Relaxed structures from a DFT study of Si on N's site at the inversion domain boundary of the type IDB* on (10-10) in InN (P63mc)

They can include metastable forms and reference structures, such as a clean host or a free molecule. Learned potentials proposed many of the starting structures, and made any amorphous part.

A guest at one site (In144N143Si, charge -1), relaxed in r2SCAN:
288
Lattice="10.6427 0 0 0 11.4441 0 0 0 36.9844" pbc="T T T"
N 3.594 3.574 0.839
N 10.595 3.574 0.839
In 3.586 0.013 0.925
In 10.602 0.013 0.925
N 3.585 9.301 0.927
N 10.603 9.301 0.927
In 7.094 0.026 0.958
N 7.094 3.558 0.953
In 0.023 5.743 0.965
In 3.522 5.743 0.965
In 7.094 5.724 0.972
N 7.094 9.293 0.951
In 1.773 2.79 1.734
N 1.773 0.612 1.904
N 1.773 6.577 1.915
N 5.326 0.729 1.98
N 8.862 0.729 1.98
In 5.302 2.905 1.995
In 8.886 2.905 1.995
N 5.313 6.412 1.987
N 8.875 6.412 1.987
In 5.326 8.582 1.98
In 8.863 8.582 1.98
In 1.773 8.726 1.952
In 5.353 0.013 4.022
In 8.835 0.013 4.022
In 1.773 0.126 4.037
Si 1.772 3.616 4.021
N 5.382 3.583 4.047
N 8.806 3.583 4.047
In 1.773 6.059 4.037
N 5.353 9.302 4.013
N 8.835 9.302 4.013
N 1.773 9.362 4.032
In 5.297 5.751 4.057
In 8.891 5.751 4.057
N 3.603 0.608 5.113
N 10.584 0.608 5.113
N 7.094 0.714 5.087
In 7.094 2.881 5.09
N 7.094 6.422 5.069
N 3.597 6.582 5.099
N 10.59 6.582 5.099
In 7.094 8.581 5.058
In 3.568 8.727 5.072
In 10.619 8.727 5.072
In 3.727 2.783 5.192
In 10.461 2.783 5.192
In 7.094 0.017 7.135
In 3.554 5.747 7.092
In 7.094 5.741 7.121
In 10.634 5.747 7.092
N 7.094 9.295 7.114
In 3.555 0.012 7.181
In 10.633 0.012 7.182
N 3.608 3.585 7.221
N 7.094 3.575 7.153
N 10.58 3.585 7.221
N 3.547 9.306 7.162
N 10.641 9.306 7.162
N 1.773 0.718 8.133
In 1.773 2.926 8.11
N 1.773 6.388 8.112
N 5.323 6.409 8.127
N 8.865 6.409 8.127
In 1.773 8.591 8.114
In 5.327 8.607 8.118
In 8.861 8.607 8.118
N 5.336 0.695 8.159
N 8.852 0.695 8.159
In 5.355 2.908 8.203
In 8.833 2.908 8.203
In 5.327 0.644 10.31
In 8.862 0.644 10.31
In 1.773 0.68 10.285
N 1.773 2.881 10.293
In 1.773 6.362 10.266
In 5.321 6.378 10.278
In 8.868 6.378 10.278
N 1.773 8.569 10.284
N 5.322 8.587 10.289
N 8.867 8.587 10.289
N 5.334 2.847 10.357
N 8.855 2.847 10.357
In 0.002 3.543 11.283
In 3.544 3.543 11.283
In 7.094 3.547 11.325
N 3.548 5.706 11.288
N 7.094 5.711 11.296
N 10.641 5.706 11.288
In 0.005 9.258 11.263
In 3.541 9.258 11.263
In 7.094 9.251 11.278
N 0.008 11.424 11.294
N 3.538 11.424 11.294
N 7.094 11.412 11.318
In 0.002 0.689 13.335
In 3.545 0.689 13.335
In 7.095 0.689 13.35
N 0.002 2.855 13.346
N 3.544 2.855 13.346
In 0 6.414 13.328
In 3.546 6.414 13.328
In 7.095 6.413 13.338
N 0 8.58 13.33
N 3.547 8.58 13.33
N 7.095 8.577 13.343
N 7.095 2.853 13.376
In 1.773 9.269 14.343
In 5.318 9.269 14.346
In 8.871 9.269 14.346
In 1.773 3.549 14.354
In 5.314 3.548 14.361
In 8.876 3.548 14.361
N 1.773 5.72 14.352
N 5.318 5.719 14.355
N 8.872 5.719 14.355
N 1.773 11.439 14.358
N 5.316 11.439 14.36
N 8.873 11.439 14.36
In 1.774 0.691 16.398
In 5.319 0.691 16.4
In 8.871 0.691 16.4
N 1.774 2.86 16.407
N 5.319 2.86 16.412
N 8.872 2.86 16.412
In 1.774 6.414 16.393
In 5.32 6.414 16.396
In 8.87 6.414 16.396
N 1.774 8.583 16.398
N 5.32 8.583 16.401
N 8.87 8.583 16.401
N 0.001 -0.001 17.423
N 3.546 -0.001 17.423
N 7.095 0 17.421
In 0.002 3.554 17.422
In 3.546 3.554 17.422
In 7.095 3.553 17.419
N 0.001 5.723 17.42
N 3.546 5.723 17.42
N 7.095 5.723 17.419
In 0.001 9.274 17.415
In 3.547 9.275 17.415
In 7.095 9.274 17.414
In 0.001 0.692 19.465
In 3.547 0.692 19.465
In 7.095 0.692 19.464
N 0.001 2.862 19.47
N 3.547 2.862 19.47
N 7.095 2.862 19.468
In 0.001 6.415 19.463
In 3.547 6.415 19.463
In 7.095 6.415 19.462
N 0.001 8.584 19.465
N 3.548 8.584 19.465
N 7.095 8.584 19.464
N 1.774 0.001 20.486
N 5.322 0.001 20.485
N 8.869 0.001 20.485
In 1.774 3.555 20.485
In 5.322 3.555 20.483
In 8.869 3.555 20.483
N 1.774 5.724 20.485
N 5.322 5.724 20.484
N 8.869 5.724 20.484
In 1.774 9.276 20.482
In 5.322 9.276 20.481
In 8.869 9.276 20.481
In 1.774 0.69 22.533
In 5.322 0.69 22.532
In 8.869 0.69 22.532
N 1.774 2.86 22.53
N 5.322 2.86 22.529
N 8.87 2.86 22.529
In 1.774 6.413 22.532
In 5.322 6.413 22.531
In 8.869 6.413 22.531
N 1.774 8.583 22.529
N 5.322 8.583 22.529
N 8.869 8.583 22.529
N 0 0 23.549
N 3.548 0 23.549
N 7.096 0 23.549
In 0.001 3.556 23.542
In 3.548 3.556 23.542
In 7.096 3.556 23.541
N 0.001 5.722 23.548
N 3.548 5.722 23.548
N 7.096 5.722 23.548
In 0.001 9.278 23.543
In 3.548 9.278 23.543
In 7.096 9.278 23.542
In 0.001 0.684 25.606
In 3.547 0.684 25.606
In 7.096 0.684 25.606
N 0.002 2.848 25.585
N 3.547 2.848 25.585
N 7.096 2.848 25.585
In 0.001 6.407 25.605
In 3.547 6.407 25.605
In 7.096 6.408 25.605
N 0.001 8.571 25.587
N 3.547 8.571 25.587
N 7.096 8.571 25.587
N 1.774 0.006 26.591
N 5.321 0.006 26.588
N 8.87 0.006 26.588
In 1.774 3.524 26.585
In 5.321 3.525 26.58
In 8.87 3.525 26.58
N 1.774 5.731 26.591
N 5.322 5.731 26.588
N 8.87 5.731 26.588
In 1.774 9.244 26.59
In 5.321 9.243 26.587
In 8.87 9.243 26.587
N 1.774 3.539 28.739
N 5.319 3.538 28.732
N 8.872 3.538 28.732
N 1.774 9.259 28.745
N 5.32 9.259 28.742
N 8.871 9.259 28.742
In 1.774 0.021 28.755
In 5.32 0.021 28.751
In 8.871 0.021 28.751
In 1.774 5.745 28.756
In 5.321 5.744 28.752
In 8.87 5.744 28.752
N 0 0.699 29.744
N 3.548 0.699 29.744
N 7.095 0.698 29.736
In 0 2.863 29.728
In 3.549 2.863 29.728
In 7.095 2.862 29.715
N 0 6.421 29.747
N 3.549 6.421 29.747
N 7.095 6.422 29.741
In 0 8.584 29.739
In 3.548 8.584 29.739
In 7.095 8.584 29.733
N 3.551 3.553 31.773
N 7.095 3.557 31.752
N 10.639 3.553 31.773
In 3.549 5.72 31.804
In 7.095 5.721 31.797
In 10.641 5.72 31.804
N 0 9.274 31.788
N 3.548 9.274 31.788
N 7.095 9.272 31.78
In 0 11.44 31.8
In 3.548 11.44 31.8
In 7.095 11.437 31.789
N 1.774 0.693 32.803
N 5.326 0.694 32.797
N 8.864 0.694 32.797
In 1.774 2.864 32.791
In 5.334 2.865 32.786
In 8.856 2.865 32.786
N 1.774 6.418 32.807
N 5.324 6.418 32.808
N 8.866 6.418 32.808
In 1.774 8.588 32.817
In 5.324 8.586 32.813
In 8.867 8.586 32.812
N 1.773 3.56 34.824
N 5.354 3.566 34.812
N 8.835 3.566 34.812
In 1.773 0.006 34.864
In 5.33 0.003 34.853
In 8.859 0.003 34.853
In 1.773 5.73 34.867
In 5.327 5.732 34.87
In 8.863 5.732 34.87
N 1.773 9.281 34.859
N 5.326 9.278 34.852
N 8.863 9.278 34.852
In 3.577 2.876 35.811
In 10.612 2.876 35.811
N 3.556 0.705 35.854
N 7.095 0.701 35.881
N 10.633 0.705 35.854
In 7.095 2.875 35.895
N 3.55 6.42 35.877
N 7.095 6.424 35.897
N 10.639 6.42 35.877
In 3.551 8.586 35.884
In 7.095 8.594 35.897
In 10.638 8.586 35.884

A guest at one site (In144N143Si, charge -1), relaxed in r2SCAN:
288
Lattice="10.6427 0 0 0 11.4441 0 0 0 36.9844" pbc="T T T"
In 3.728 11.372 0.831
In 10.463 11.372 0.831
In 7.095 0.021 0.932
N 3.598 3.715 0.925
N 10.591 3.715 0.925
In 3.569 5.862 0.947
In 10.621 5.862 0.947
N 3.604 9.193 0.915
N 10.586 9.193 0.915
N 7.095 9.295 0.941
N 7.095 3.558 0.954
In 7.095 5.719 0.96
Si 1.774 0.744 2.016
N 5.384 0.717 1.982
N 8.806 0.717 1.982
In 5.299 2.884 1.969
In 8.891 2.884 1.969
In 1.773 3.189 1.989
N 5.353 6.434 2.013
N 8.837 6.434 2.013
N 1.774 6.496 1.995
In 5.353 8.589 2.004
In 8.837 8.589 2.004
In 1.774 8.704 1.992
In 5.302 0.039 4.033
In 8.888 0.039 4.033
N 5.314 3.545 4.04
N 8.876 3.545 4.04
In 5.327 5.715 4.047
In 8.864 5.715 4.047
N 5.327 9.306 4.046
N 8.864 9.306 4.046
N 1.774 3.709 4.112
In 1.774 5.858 4.076
N 1.774 9.189 4.125
In 1.774 11.367 4.304
In 7.095 2.851 5.048
N 7.095 0.689 5.073
In 0.024 2.87 5.055
In 3.523 2.87 5.055
N 3.586 6.429 5.1
N 7.095 6.422 5.077
N 10.605 6.429 5.1
In 3.588 8.582 5.094
In 7.095 8.595 5.059
In 10.602 8.582 5.094
N 3.596 0.705 5.192
N 10.594 0.705 5.192
In 7.095 0.006 7.121
N 3.551 3.557 7.132
N 7.095 3.56 7.111
N 10.64 3.557 7.132
In 3.552 5.717 7.137
In 7.095 5.725 7.123
In 10.639 5.717 7.137
N 3.558 9.288 7.15
N 7.095 9.282 7.121
N 10.633 9.288 7.15
In 3.578 0.008 7.212
In 10.613 0.008 7.212
In 1.774 2.882 8.12
In 5.327 2.882 8.117
In 8.863 2.882 8.117
N 1.774 6.4 8.127
N 5.327 6.395 8.136
N 8.864 6.395 8.136
In 1.774 8.605 8.116
In 5.332 8.6 8.126
In 8.859 8.6 8.126
N 1.774 0.674 8.163
N 5.356 0.68 8.174
N 8.835 0.68 8.174
In 1.774 0.672 10.31
In 5.334 0.674 10.314
In 8.857 0.674 10.314
N 1.774 2.877 10.292
N 5.324 2.88 10.291
N 8.868 2.88 10.291
In 1.774 6.385 10.281
In 5.324 6.38 10.288
In 8.867 6.38 10.288
N 1.774 8.592 10.286
N 5.325 8.587 10.293
N 8.866 8.587 10.293
In 0 3.551 11.271
In 3.548 3.551 11.271
In 7.096 3.551 11.276
N 0.002 5.715 11.292
N 3.547 5.715 11.292
N 7.096 5.714 11.299
In 0 9.269 11.266
In 3.549 9.269 11.266
In 7.096 9.267 11.277
N 3.552 11.434 11.302
N 7.096 11.43 11.323
N 10.639 11.434 11.302
In 0 0.697 13.341
In 3.549 0.697 13.341
N 0 2.863 13.333
N 3.548 2.863 13.333
N 7.096 2.864 13.338
In 0.001 6.42 13.332
In 3.548 6.42 13.332
In 7.096 6.419 13.338
N 0 8.586 13.331
N 3.548 8.586 13.331
N 7.096 8.584 13.339
In 7.096 0.698 13.354
In 1.774 3.554 14.345
In 5.321 3.554 14.347
In 8.871 3.554 14.347
In 1.774 9.275 14.343
In 5.32 9.275 14.347
In 8.871 9.275 14.347
N 1.774 0.001 14.357
N 5.319 0 14.363
N 8.872 0 14.363
N 1.774 5.724 14.352
N 5.32 5.724 14.353
N 8.871 5.724 14.353
In 1.774 0.695 16.398
In 5.321 0.695 16.402
In 8.871 0.695 16.402
N 1.774 2.864 16.398
N 5.322 2.865 16.4
N 8.87 2.865 16.4
In 1.774 6.417 16.394
In 5.321 6.417 16.396
In 8.87 6.417 16.396
N 1.774 8.586 16.396
N 5.321 8.586 16.399
N 8.87 8.586 16.399
N 0.002 0.002 17.42
N 3.547 0.002 17.42
N 7.096 0.002 17.42
In 0.001 3.556 17.415
In 3.548 3.556 17.415
In 7.096 3.556 17.415
N 0.001 5.725 17.417
N 3.547 5.725 17.417
N 7.096 5.725 17.417
In 0.001 9.277 17.414
In 3.547 9.277 17.414
In 7.096 9.277 17.414
In 0.001 0.694 19.463
In 3.548 0.694 19.463
In 7.096 0.694 19.464
N 0.001 2.863 19.463
N 3.548 2.863 19.463
N 7.096 2.863 19.463
In 0.001 6.415 19.462
In 3.548 6.415 19.462
In 7.096 6.415 19.462
N 0.001 8.585 19.462
N 3.548 8.585 19.462
N 7.096 8.585 19.462
N 1.774 0.001 20.481
N 5.322 0.001 20.481
N 8.87 0.001 20.481
In 1.774 3.555 20.481
In 5.322 3.555 20.482
In 8.869 3.555 20.482
N 1.774 5.724 20.481
N 5.322 5.724 20.482
N 8.87 5.724 20.482
In 1.774 9.276 20.48
In 5.322 9.276 20.48
In 8.87 9.276 20.48
In 1.774 0.69 22.528
In 5.322 0.69 22.53
In 8.869 0.69 22.53
N 1.774 2.86 22.526
N 5.322 2.86 22.527
N 8.869 2.86 22.527
In 1.774 6.411 22.53
In 5.322 6.411 22.531
In 8.869 6.411 22.531
N 1.774 8.581 22.524
N 5.322 8.581 22.525
N 8.869 8.581 22.525
In 0.001 3.555 23.542
In 3.548 3.555 23.542
In 7.095 3.555 23.543
N 0.001 5.721 23.545
N 3.548 5.721 23.545
N 7.096 5.721 23.546
In 0.001 9.276 23.539
In 3.547 9.276 23.539
In 7.095 9.277 23.54
N 0.001 11.442 23.541
N 3.547 11.442 23.541
N 7.096 11.443 23.543
In 0.002 0.684 25.598
In 3.546 0.684 25.598
In 7.095 0.683 25.601
N 0.001 2.848 25.585
N 3.546 2.848 25.585
N 7.095 2.848 25.587
In 0.001 6.404 25.604
In 3.547 6.404 25.604
In 7.095 6.403 25.605
N 0.002 8.567 25.581
N 3.546 8.567 25.581
N 7.095 8.567 25.582
N 1.774 0.004 26.58
N 5.319 0.003 26.574
N 8.871 0.003 26.574
In 1.774 3.521 26.591
In 5.32 3.521 26.589
In 8.87 3.521 26.589
N 1.774 5.728 26.59
N 5.321 5.727 26.587
N 8.87 5.728 26.587
In 1.774 9.242 26.584
In 5.32 9.242 26.58
In 8.87 9.242 26.58
In 1.774 0.026 28.744
In 5.314 0.027 28.737
In 8.876 0.027 28.737
N 1.774 3.541 28.744
N 5.317 3.541 28.742
N 8.873 3.541 28.742
N 1.774 9.263 28.737
N 5.318 9.263 28.733
N 8.872 9.263 28.733
In 1.774 5.746 28.755
In 5.318 5.745 28.752
In 8.872 5.746 28.752
N 0.002 0.703 29.733
N 3.545 0.703 29.733
N 7.095 0.707 29.7
In 0.002 2.866 29.743
In 3.546 2.866 29.743
In 7.095 2.868 29.732
N 0 6.424 29.745
N 3.547 6.424 29.745
N 7.095 6.422 29.736
In 0 8.588 29.733
In 3.547 8.588 29.733
In 7.095 8.585 29.719
In 7.095 11.442 31.745
In 0.005 0.002 31.791
In 3.542 0.002 31.791
N 0.004 3.558 31.789
N 3.543 3.558 31.789
N 7.095 3.559 31.777
In 0.002 5.723 31.803
In 3.545 5.723 31.803
In 7.095 5.721 31.793
N -0.001 9.278 31.78
N 3.548 9.278 31.78
N 7.095 9.275 31.762
N 5.335 0.706 32.746
N 8.854 0.706 32.746
N 1.773 0.697 32.8
In 1.773 2.865 32.828
In 5.322 2.874 32.811
In 8.867 2.874 32.811
N 1.773 6.423 32.809
N 5.325 6.417 32.803
N 8.865 6.417 32.803
In 1.773 8.596 32.811
In 5.327 8.585 32.796
In 8.863 8.585 32.796
In 5.355 0.012 34.789
In 8.834 0.012 34.789
N 1.773 9.308 34.846
N 5.337 9.286 34.831
N 8.853 9.286 34.831
In 1.773 0.036 34.877
N 1.773 3.546 34.873
N 5.324 3.56 34.852
N 8.866 3.56 34.852
In 1.773 5.715 34.864
In 5.327 5.725 34.862
In 8.863 5.725 34.863
N 3.609 0.713 35.788
N 10.581 0.713 35.789
N 3.548 6.436 35.845
N 10.641 6.436 35.845
In 3.554 8.591 35.84
In 10.636 8.591 35.84
N 7.095 0.703 35.856
In 3.555 2.883 35.92
In 7.095 2.876 35.891
In 10.635 2.883 35.92
N 7.095 6.423 35.891
In 7.095 8.593 35.887

A guest at one site (In144N143Si, charge -1), relaxed in r2SCAN:
288
Lattice="10.6427 0 0 0 11.4441 0 0 0 36.9844" pbc="T T T"
In 3.579 0.012 0.948
In 7.063 0.012 0.948
Si 0 3.613 0.943
N 3.579 9.3 0.942
N 7.063 9.3 0.942
In 0 0.126 0.962
N 3.611 3.583 0.973
N 7.032 3.583 0.973
In 3.525 5.75 0.984
In 7.118 5.75 0.984
In 0 6.057 0.965
N 0 9.362 0.96
N 1.83 0.613 2.039
N 8.812 0.613 2.039
N 5.321 0.715 2.013
In 5.321 2.885 2.022
N 5.321 6.423 2.001
N 1.825 6.58 2.029
N 8.818 6.58 2.029
In 5.321 8.584 1.993
In 1.795 8.728 2.007
In 8.847 8.727 2.007
In 1.954 2.791 2.122
In 8.688 2.791 2.122
In 1.781 5.747 4.019
In 5.321 5.74 4.049
In 8.861 5.747 4.019
N 5.321 9.287 4.048
In 1.78 0.012 4.1
In 5.321 0.013 4.053
In 8.862 0.012 4.1
N 5.321 3.567 4.084
N 1.775 9.3 4.094
N 8.868 9.3 4.094
N 1.836 3.576 4.151
N 8.807 3.576 4.151
N 0 0.726 5.093
N 3.564 0.703 5.109
N 7.079 0.703 5.109
In 0 2.895 5.055
In 3.582 2.87 5.146
In 7.061 2.87 5.146
N 0 6.408 5.064
N 3.55 6.422 5.085
N 7.093 6.422 5.085
In 0 8.573 5.068
In 3.553 8.584 5.07
In 7.089 8.584 5.07
In 0 0.015 7.134
N 0 3.565 7.134
In 0 5.727 7.115
In 3.548 5.736 7.131
In 7.095 5.736 7.131
N 0 9.292 7.124
N 3.551 9.286 7.13
N 7.092 9.286 7.13
In 3.555 0.004 7.15
In 7.088 0.004 7.15
N 3.561 3.576 7.19
N 7.081 3.576 7.19
N 1.774 0.682 8.135
N 8.868 0.682 8.135
In 1.768 2.891 8.128
In 8.875 2.891 8.128
N 1.769 6.407 8.122
N 5.321 6.408 8.133
N 8.874 6.407 8.122
In 1.772 8.611 8.113
In 5.321 8.609 8.124
In 8.871 8.611 8.113
N 5.321 0.681 8.156
In 5.321 2.891 8.176
In 5.321 0.648 10.306
In 1.773 0.658 10.287
In 8.869 0.658 10.287
N 1.772 2.863 10.296
N 5.321 2.852 10.332
N 8.871 2.863 10.296
In 1.772 6.38 10.275
In 5.321 6.38 10.284
In 8.87 6.38 10.275
N 1.773 8.587 10.282
N 5.321 8.588 10.291
N 8.869 8.587 10.282
In 0 3.543 11.274
In 3.541 3.543 11.281
In 7.101 3.543 11.281
N 0 5.707 11.285
N 3.544 5.708 11.286
N 7.098 5.708 11.286
In 0 9.263 11.265
In 3.544 9.26 11.269
In 7.098 9.26 11.269
N 0 11.426 11.291
N 3.541 11.423 11.297
N 7.101 11.423 11.297
In 0 0.691 13.331
In 3.545 0.691 13.336
In 7.097 0.691 13.336
N 0 2.857 13.334
N 3.544 2.857 13.34
N 7.098 2.857 13.34
In 0 6.414 13.327
In 3.546 6.413 13.329
In 7.096 6.413 13.329
N 0 8.58 13.327
N 3.546 8.578 13.33
N 7.096 8.578 13.33
In 1.771 3.549 14.348
In 5.321 3.548 14.345
In 8.871 3.549 14.347
N 1.772 5.719 14.347
N 5.321 5.718 14.346
N 8.87 5.719 14.347
In 1.773 9.27 14.342
In 5.321 9.27 14.341
In 8.87 9.27 14.342
N 5.321 11.44 14.35
N 1.772 11.439 14.352
N 8.871 11.439 14.352
In 1.773 0.691 16.394
In 5.321 0.691 16.393
In 8.869 0.691 16.394
N 1.773 2.86 16.397
N 5.321 2.86 16.396
N 8.869 2.86 16.397
In 1.773 6.413 16.39
In 5.321 6.413 16.389
In 8.869 6.413 16.39
N 1.773 8.582 16.393
N 5.321 8.582 16.393
N 8.869 8.582 16.393
N 3.547 -0.001 17.413
N 7.095 -0.001 17.413
In 0 3.552 17.413
In 3.547 3.552 17.411
In 7.095 3.552 17.411
N 0 5.722 17.412
N 3.547 5.722 17.411
N 7.095 5.722 17.411
In 0 9.274 17.41
In 3.547 9.274 17.41
In 7.095 9.274 17.41
N 0 11.443 17.414
In 0 0.691 19.459
In 3.547 0.691 19.458
In 7.095 0.691 19.458
N 0 2.86 19.458
N 3.547 2.861 19.457
N 7.095 2.861 19.457
In 0 6.414 19.457
In 3.547 6.414 19.457
In 7.095 6.414 19.457
N 0 8.583 19.457
N 3.547 8.583 19.457
N 7.095 8.583 19.457
N 1.773 0 20.477
N 5.321 0 20.477
N 8.869 0 20.477
In 1.773 3.553 20.475
In 5.321 3.553 20.475
In 8.869 3.553 20.475
N 1.773 5.723 20.476
N 5.321 5.723 20.475
N 8.869 5.723 20.476
In 1.773 9.275 20.477
In 5.321 9.275 20.476
In 8.869 9.275 20.477
In 1.773 0.689 22.527
In 5.321 0.689 22.526
In 8.869 0.689 22.527
N 1.772 2.859 22.518
N 5.321 2.859 22.518
N 8.87 2.859 22.518
In 1.773 6.412 22.526
In 5.321 6.412 22.525
In 8.869 6.412 22.526
N 1.773 8.582 22.521
N 5.321 8.582 22.521
N 8.869 8.582 22.521
N 0 -0.001 23.542
N 3.547 -0.001 23.539
N 7.095 -0.001 23.539
In 0 3.555 23.535
In 3.546 3.555 23.531
In 7.096 3.555 23.531
N 0 5.721 23.541
N 3.547 5.721 23.538
N 7.095 5.721 23.538
In 0 9.277 23.539
In 3.547 9.278 23.536
In 7.096 9.278 23.536
In 0 0.683 25.603
In 3.546 0.683 25.599
In 7.096 0.683 25.599
N 0 2.848 25.577
N 3.545 2.847 25.57
N 7.097 2.847 25.57
In 0 6.407 25.602
In 3.545 6.408 25.598
In 7.097 6.408 25.598
N 0 8.571 25.581
N 3.545 8.571 25.578
N 7.097 8.571 25.578
N 1.774 0.005 26.584
N 5.321 0.002 26.576
N 8.868 0.005 26.584
In 1.774 3.526 26.575
In 5.321 3.529 26.561
In 8.868 3.526 26.575
N 1.774 5.731 26.583
N 5.321 5.735 26.576
N 8.868 5.731 26.583
In 1.773 9.243 26.586
In 5.321 9.24 26.579
In 8.869 9.243 26.586
In 5.321 0.018 28.74
N 1.777 3.537 28.725
N 5.321 3.54 28.704
N 8.865 3.537 28.725
In 5.321 5.744 28.744
N 1.774 9.26 28.74
N 5.321 9.257 28.732
N 8.869 9.26 28.74
In 1.774 0.021 28.75
In 8.868 0.021 28.75
In 1.775 5.744 28.752
In 8.867 5.744 28.752
N 0 0.699 29.737
N 3.552 0.699 29.731
N 7.091 0.699 29.731
In 0 2.863 29.711
In 3.559 2.863 29.707
In 7.083 2.863 29.707
N 0 6.423 29.739
N 3.551 6.422 29.739
N 7.092 6.422 29.739
In 0 8.586 29.738
In 3.55 8.584 29.733
In 7.093 8.584 29.733
N 3.581 3.563 31.738
N 7.062 3.563 31.738
In 0 0 31.798
N 0 3.557 31.751
In 0 5.724 31.8
In 3.553 5.726 31.803
In 7.089 5.726 31.803
N 0 9.277 31.787
N 3.553 9.275 31.779
N 7.09 9.275 31.779
In 3.557 11.44 31.788
In 7.086 11.44 31.788
In 1.804 2.875 32.735
In 8.839 2.875 32.735
N 1.783 0.704 32.781
N 5.321 0.699 32.809
N 8.859 0.704 32.781
In 5.321 2.874 32.82
N 1.777 6.419 32.804
N 5.321 6.422 32.824
N 8.866 6.419 32.804
In 1.778 8.585 32.81
In 5.321 8.593 32.823
In 8.865 8.585 32.81
N 1.822 3.573 34.749
N 8.821 3.573 34.749
In 1.814 0.011 34.837
In 8.829 0.01 34.837
N 1.812 9.299 34.839
N 8.83 9.299 34.839
In 5.321 0.024 34.871
N 5.321 3.557 34.864
In 1.75 5.742 34.878
In 5.321 5.722 34.885
In 8.893 5.742 34.878
N 5.321 9.292 34.863
In 0 2.789 35.64
N 0 0.611 35.815
N 0 6.577 35.828
N 3.553 0.729 35.892
N 7.09 0.729 35.892
In 3.529 2.905 35.907
In 7.113 2.905 35.907
N 3.54 6.412 35.899
N 7.102 6.412 35.899
In 3.553 8.582 35.894
In 7.09 8.582 35.894
In 0 8.726 35.865
